Relaxed structures from a DFT study of H2O2 adsorbed on bare β-Ga2O3(010)

They can include metastable forms and reference structures, such as a clean host or a free molecule. Learned potentials proposed many of the starting structures, and made any amorphous part.

A slab (Ga48H2O74), relaxed in r2SCAN+rVV10 with the first 40 atoms held:
124
Lattice="11.595 0 0 -2.9132 11.8541 0 0 0 25" pbc="T T F"
O 1.456 0.069 5.014
O 7.253 0.069 5.014
O 1.499 3.641 5.036
O 7.296 3.641 5.036
O 4.134 3.983 5
O 9.931 3.983 5
O -1.263 7.878 5.001
O 4.535 7.878 5.001
O 1.372 8.219 5.035
O 7.17 8.219 5.035
O 1.415 11.791 5.014
O 7.213 11.791 5.014
Ga 1.415 1.8 5.404
Ga 7.213 1.8 5.404
Ga -0.049 4.481 5.366
Ga 5.748 4.481 5.366
Ga 2.92 7.38 5.366
Ga 8.718 7.38 5.366
Ga 1.456 10.06 5.404
Ga 7.253 10.06 5.404
Ga 4.34 0.983 6.488
Ga 10.137 0.983 6.488
Ga 3.006 4.064 6.47
Ga 8.803 4.064 6.47
Ga -0.135 7.796 6.471
Ga 5.663 7.796 6.471
Ga -1.469 10.877 6.488
Ga 4.329 10.877 6.488
O 0.099 5.854 6.574
O 5.896 5.854 6.574
O 2.772 6.006 6.574
O 8.57 6.006 6.574
O 0.068 2.008 6.723
O 5.866 2.008 6.723
O 2.818 2.07 6.684
O 8.616 2.07 6.684
O 0.053 9.79 6.684
O 5.85 9.79 6.684
O 2.803 9.852 6.723
O 8.6 9.852 6.723
O 4.291 0.018 8.1
O 7.293 0.006 8.086
O 10.086 0 8.086
O 1.565 3.881 8.123
O 7.359 3.884 8.13
O 4.189 4.077 8.056
O 9.983 4.075 8.06
O -1.319 7.783 8.057
O 4.483 7.785 8.061
O 1.305 7.979 8.123
O 7.107 7.976 8.13
O -1.421 11.842 8.1
Ga 1.328 1.9 8.231
Ga 7.122 1.913 8.247
Ga 0.01 4.916 8.195
Ga 5.808 4.929 8.198
Ga 2.861 6.943 8.195
Ga 8.658 6.931 8.198
Ga 7.344 9.947 8.246
Ga 1.542 9.96 8.23
Ga 3.008 4.039 9.544
Ga -0.138 7.821 9.545
Ga 4.314 1.038 9.618
Ga 10.106 1.013 9.593
Ga 8.81 4.017 9.558
Ga 5.656 7.843 9.559
Ga -1.443 10.822 9.619
Ga 4.359 10.848 9.593
O 0.117 1.893 9.706
O 5.938 1.874 9.734
O 2.752 2.072 9.666
O 8.564 2.062 9.665
O 0.047 5.92 9.711
O 2.823 5.939 9.711
O 5.837 5.938 9.714
O 8.628 5.922 9.714
O 0.118 9.788 9.667
O 5.902 9.798 9.666
O 2.754 9.965 9.704
O 8.528 9.985 9.733
O 7.295 3.847 11.139
O 1.498 3.851 11.149
O 4.257 3.941 11.051
O 10.073 3.921 11.096
O -1.387 7.919 11.052
O 4.391 7.938 11.096
O 1.371 8.009 11.15
O 7.169 8.012 11.138
O 4.223 0.042 11.176
O 10.027 0.082 11.211
Ga 1.309 1.882 11.248
Ga 1.563 9.977 11.244
O -1.354 11.816 11.178
O 4.437 11.777 11.212
Ga 7.063 1.864 11.342
Ga -0.007 4.976 11.332
Ga 5.783 4.953 11.313
Ga 2.876 6.884 11.332
Ga 8.682 6.907 11.313
Ga 7.399 9.995 11.34
Ga 10.183 1.448 12.428
Ga 2.949 4.079 12.393
Ga 8.709 4.126 12.4
Ga 5.756 7.734 12.4
Ga -0.079 7.78 12.395
Ga 4.28 10.411 12.429
Ga 4.375 1.186 12.613
Ga -1.51 10.67 12.613
O 0.247 1.829 12.8
O 5.961 1.881 12.814
O 2.867 2.244 12.788
O 8.645 2.29 12.784
O 2.872 5.814 12.789
O 8.669 5.857 12.785
O -0.003 6.045 12.79
O 5.796 6.002 12.785
O 0 9.614 12.792
O 5.818 9.569 12.784
O 2.622 10.029 12.798
O 8.5 9.975 12.813
H 2.121 1.08 13.699
H 0.738 10.772 13.693
O 2.16 0.115 14.042
O 0.703 11.739 14.039

A slab (Ga48H2O74), relaxed in r2SCAN+rVV10 with the first 40 atoms held:
124
Lattice="11.595 0 0 -2.9132 11.8541 0 0 0 25" pbc="T T F"
O 1.456 0.069 5.014
O 7.253 0.069 5.014
O 1.499 3.641 5.036
O 7.296 3.641 5.036
O 4.134 3.983 5
O 9.931 3.983 5
O -1.263 7.878 5.001
O 4.535 7.878 5.001
O 1.372 8.219 5.035
O 7.17 8.219 5.035
O 1.415 11.791 5.014
O 7.213 11.791 5.014
Ga 1.415 1.8 5.404
Ga 7.213 1.8 5.404
Ga -0.049 4.481 5.366
Ga 5.748 4.481 5.366
Ga 2.92 7.38 5.366
Ga 8.718 7.38 5.366
Ga 1.456 10.06 5.404
Ga 7.253 10.06 5.404
Ga 4.34 0.983 6.488
Ga 10.137 0.983 6.488
Ga 3.006 4.064 6.47
Ga 8.803 4.064 6.47
Ga -0.135 7.796 6.471
Ga 5.663 7.796 6.471
Ga -1.469 10.877 6.488
Ga 4.329 10.877 6.488
O 0.099 5.854 6.574
O 5.896 5.854 6.574
O 2.772 6.006 6.574
O 8.57 6.006 6.574
O 0.068 2.008 6.723
O 5.866 2.008 6.723
O 2.818 2.07 6.684
O 8.616 2.07 6.684
O 0.053 9.79 6.684
O 5.85 9.79 6.684
O 2.803 9.852 6.723
O 8.6 9.852 6.723
O -1.324 7.784 8.045
O 4.296 0.02 8.115
O 7.288 0.013 8.065
O 1.565 3.88 8.119
O 7.331 3.88 8.149
O 4.186 4.1 8.057
O 9.971 4.063 8.054
O 4.488 7.789 8.069
O 1.298 7.981 8.107
O 7.123 7.986 8.135
O -1.424 11.835 8.109
O 7.179 11.851 8.089
Ga 0.001 4.898 8.182
Ga 5.796 4.957 8.213
Ga 8.663 6.924 8.193
Ga 2.86 6.953 8.188
Ga 1.526 9.967 8.218
Ga 1.335 1.892 8.255
Ga 7.114 1.913 8.258
Ga 7.347 9.958 8.258
Ga 2.992 4.042 9.54
Ga -0.136 7.8 9.519
Ga 5.693 7.882 9.544
Ga 10.125 0.99 9.613
Ga 8.793 3.98 9.55
O 5.859 9.794 9.633
Ga 4.316 10.858 9.552
Ga 4.306 1.012 9.672
O 0.143 1.852 9.747
O 8.576 2.026 9.655
O 2.77 2.066 9.651
O 0.04 5.904 9.69
O 8.603 5.893 9.689
O 2.874 5.979 9.719
O 5.82 5.991 9.736
O 0.085 9.791 9.653
O 2.719 9.947 9.721
Ga -1.457 10.865 9.66
O 5.959 1.798 9.764
O 8.524 10.006 9.766
O 4.258 3.974 11.012
O -1.391 7.872 11.015
O 7.277 3.816 11.113
O 1.505 3.89 11.087
O 10.04 3.918 11.079
O 1.366 7.974 11.08
O 7.216 8.017 11.137
O 4.241 0.013 11.242
O 10.012 0.03 11.238
O 4.387 8.125 11.246
Ga 1.415 9.964 11.201
O 4.385 11.642 11.242
O -1.34 11.823 11.249
Ga -0.022 4.941 11.305
Ga 5.791 4.927 11.296
Ga 2.897 6.924 11.328
Ga 8.701 6.853 11.284
Ga 7.006 1.795 11.405
Ga 1.33 1.904 11.352
Ga 7.536 9.989 11.44
Ga 4.398 10.053 12.16
Ga -0.076 7.717 12.343
Ga 10.137 1.424 12.425
Ga 2.95 4.122 12.355
Ga 8.675 4.089 12.379
Ga 5.886 7.685 12.451
Ga 4.257 1.185 12.737
O 8.575 2.247 12.748
O 2.81 2.314 12.674
O 0.083 9.534 12.672
Ga -1.35 10.672 12.691
O 5.865 1.902 12.812
O 0.145 1.956 12.795
O 8.632 5.827 12.771
O 2.891 5.855 12.777
O -0.018 5.999 12.774
O 5.781 5.962 12.779
O 2.694 9.791 12.767
O 5.949 9.502 12.884
O 8.645 9.972 12.894
H 2.293 10.314 13.481
O 0.898 11.847 14.148
O -0.575 11.801 14.17
H -0.742 11.528 15.082

A slab (Ga48H2O74), relaxed in r2SCAN+rVV10 with the first 40 atoms held:
124
Lattice="11.595 0 0 -2.9132 11.8541 0 0 0 25" pbc="T T F"
O 1.456 0.069 5.014
O 7.253 0.069 5.014
O 1.499 3.641 5.036
O 7.296 3.641 5.036
O 4.134 3.983 5
O 9.931 3.983 5
O -1.263 7.878 5.001
O 4.535 7.878 5.001
O 1.372 8.219 5.035
O 7.17 8.219 5.035
O 1.415 11.791 5.014
O 7.213 11.791 5.014
Ga 1.415 1.8 5.404
Ga 7.213 1.8 5.404
Ga -0.049 4.481 5.366
Ga 5.748 4.481 5.366
Ga 2.92 7.38 5.366
Ga 8.718 7.38 5.366
Ga 1.456 10.06 5.404
Ga 7.253 10.06 5.404
Ga 4.34 0.983 6.488
Ga 10.137 0.983 6.488
Ga 3.006 4.064 6.47
Ga 8.803 4.064 6.47
Ga -0.135 7.796 6.471
Ga 5.663 7.796 6.471
Ga -1.469 10.877 6.488
Ga 4.329 10.877 6.488
O 0.099 5.854 6.574
O 5.896 5.854 6.574
O 2.772 6.006 6.574
O 8.57 6.006 6.574
O 0.068 2.008 6.723
O 5.866 2.008 6.723
O 2.818 2.07 6.684
O 8.616 2.07 6.684
O 0.053 9.79 6.684
O 5.85 9.79 6.684
O 2.803 9.852 6.723
O 8.6 9.852 6.723
O 4.189 4.064 8.046
O 4.479 7.796 8.046
O 4.3 0.02 8.116
O 10.081 0.015 8.09
O 1.563 3.862 8.128
O 7.369 3.882 8.116
O 9.986 4.07 8.06
O -1.317 7.79 8.061
O 1.3 7.978 8.117
O 7.105 7.997 8.129
O -1.413 11.845 8.09
O 4.369 11.84 8.116
Ga 1.337 1.897 8.25
Ga 7.126 1.898 8.216
Ga 0.017 4.91 8.192
Ga 5.806 4.913 8.189
Ga 2.863 6.947 8.189
Ga 8.652 6.95 8.192
Ga 1.543 9.962 8.217
Ga 7.332 9.963 8.25
Ga 3.02 4.01 9.547
Ga 8.803 4.059 9.545
Ga -0.134 7.801 9.546
Ga 5.649 7.85 9.547
Ga 10.132 1.017 9.605
Ga -1.464 10.843 9.605
Ga 4.335 1.007 9.669
O 5.932 1.91 9.704
O 2.78 2.033 9.679
O 8.566 2.068 9.665
O 0.02 5.897 9.719
O 2.802 5.909 9.675
O 5.865 5.95 9.675
O 8.647 5.963 9.719
O 0.102 9.791 9.665
O 5.888 9.827 9.679
O 2.736 9.95 9.705
Ga 4.333 10.852 9.669
O 0.169 1.829 9.753
O 8.499 10.031 9.753
O 4.301 3.979 11.022
O 4.366 7.881 11.023
O 1.552 3.82 11.127
O 7.327 3.92 11.082
O 10.073 3.894 11.083
O 1.341 7.94 11.083
O -1.406 7.964 11.083
O 7.115 8.04 11.127
O 4.323 0.009 11.249
O 9.979 0.126 11.24
Ga 7.154 1.935 11.186
Ga 1.514 9.925 11.186
O -1.31 11.734 11.24
O 4.346 11.852 11.248
Ga 1.395 1.826 11.347
Ga 0.03 4.897 11.317
Ga 5.795 5.025 11.299
Ga 2.873 6.834 11.298
Ga 8.637 6.962 11.317
Ga 7.272 10.034 11.347
Ga 10.184 1.532 12.411
Ga 3.007 4.041 12.381
Ga 8.72 4.175 12.379
Ga -0.053 7.684 12.379
Ga 5.661 7.819 12.38
Ga -1.517 10.328 12.411
O 2.946 2.197 12.71
O 5.934 2.177 12.679
O 2.734 9.685 12.681
O 5.722 9.663 12.71
Ga 4.405 1.085 12.774
O 0.224 1.947 12.789
O 8.602 2.33 12.765
O 2.871 5.782 12.769
O 8.673 5.898 12.779
O -0.007 5.962 12.779
O 5.796 6.078 12.769
O 0.066 9.53 12.764
O 8.444 9.911 12.788
Ga 4.263 10.776 12.773
H 6.457 1.79 13.418
H 2.212 10.073 13.42
O 6.534 0.063 14.113
O 2.134 11.801 14.115
